Relaxed structures: MgI2 on PdS2

In the stack, the two sheets are strained by up to about 3% to share a cell.

The stack (I24Mg12Pd12S24), relaxed in r2SCAN+rVV10:
72
Lattice="12.3046 0 0 4.3752 14.5794 0 0 0 22.1671" pbc="T T F"
S 5.384 0.28 7.01
S 2.627 2.01 7
S 10.206 2.714 6.995
S 7.45 4.436 7.01
S 2.725 5.151 6.976
S 12.285 6.875 6.995
S 7.566 7.574 7.011
S 4.811 9.294 7.02
S 12.395 10.004 6.984
S 9.642 11.722 7.015
S 4.921 12.43 7.002
S 14.474 14.162 7.006
Pd 1.096 3.645 7.646
Pd 8.569 1.212 7.667
Pd 4.832 2.424 7.655
Pd 9.656 4.857 7.652
Pd 5.925 6.073 7.656
Pd 14.489 7.287 7.66
Pd 10.756 8.503 7.656
Pd 7.018 9.716 7.665
Pd 3.282 10.931 7.661
Pd 11.85 12.143 7.655
Pd 8.119 13.359 7.653
Pd 4.375 14.576 7.65
S 2.208 0.412 8.264
S 11.763 2.147 8.288
S 7.04 2.856 8.303
S 4.274 4.57 8.266
S 11.863 5.284 8.264
S 9.114 7.004 8.309
S 4.394 7.706 8.301
S 13.93 9.437 8.3
S 9.228 10.139 8.299
S 6.474 11.863 8.3
S 14.062 12.573 8.284
S 11.305 14.283 8.31
I 2.38 1.408 11.827
I 6.478 1.391 11.822
I 10.563 1.372 11.815
I 8.602 5.022 11.796
I 12.719 5.023 11.829
I 6.623 8.676 11.786
I 10.731 8.671 11.79
I 14.838 8.671 11.828
I 4.623 12.323 11.798
I 8.738 12.329 11.785
I 12.829 12.311 11.821
I 4.516 5.043 11.85
Mg 0.308 0.176 13.483
Mg 4.415 0.178 13.481
Mg 8.513 0.18 13.513
Mg 2.43 3.827 13.492
Mg 6.532 3.824 13.514
Mg 10.63 3.818 13.482
Mg 4.551 7.47 13.514
Mg 8.65 7.462 13.475
Mg 12.755 7.468 13.482
Mg 6.669 11.108 13.474
Mg 10.772 11.111 13.478
Mg 14.871 11.115 13.513
I 4.457 2.595 15.172
I 8.563 2.599 15.171
I 12.655 2.594 15.165
I 2.473 6.244 15.173
I 6.588 6.247 15.17
I 10.677 6.244 15.156
I 4.603 9.889 15.166
I 8.699 9.888 15.15
I 12.795 9.885 15.165
I 6.715 13.529 15.154
I 10.812 13.53 15.164
I 14.92 13.529 15.171
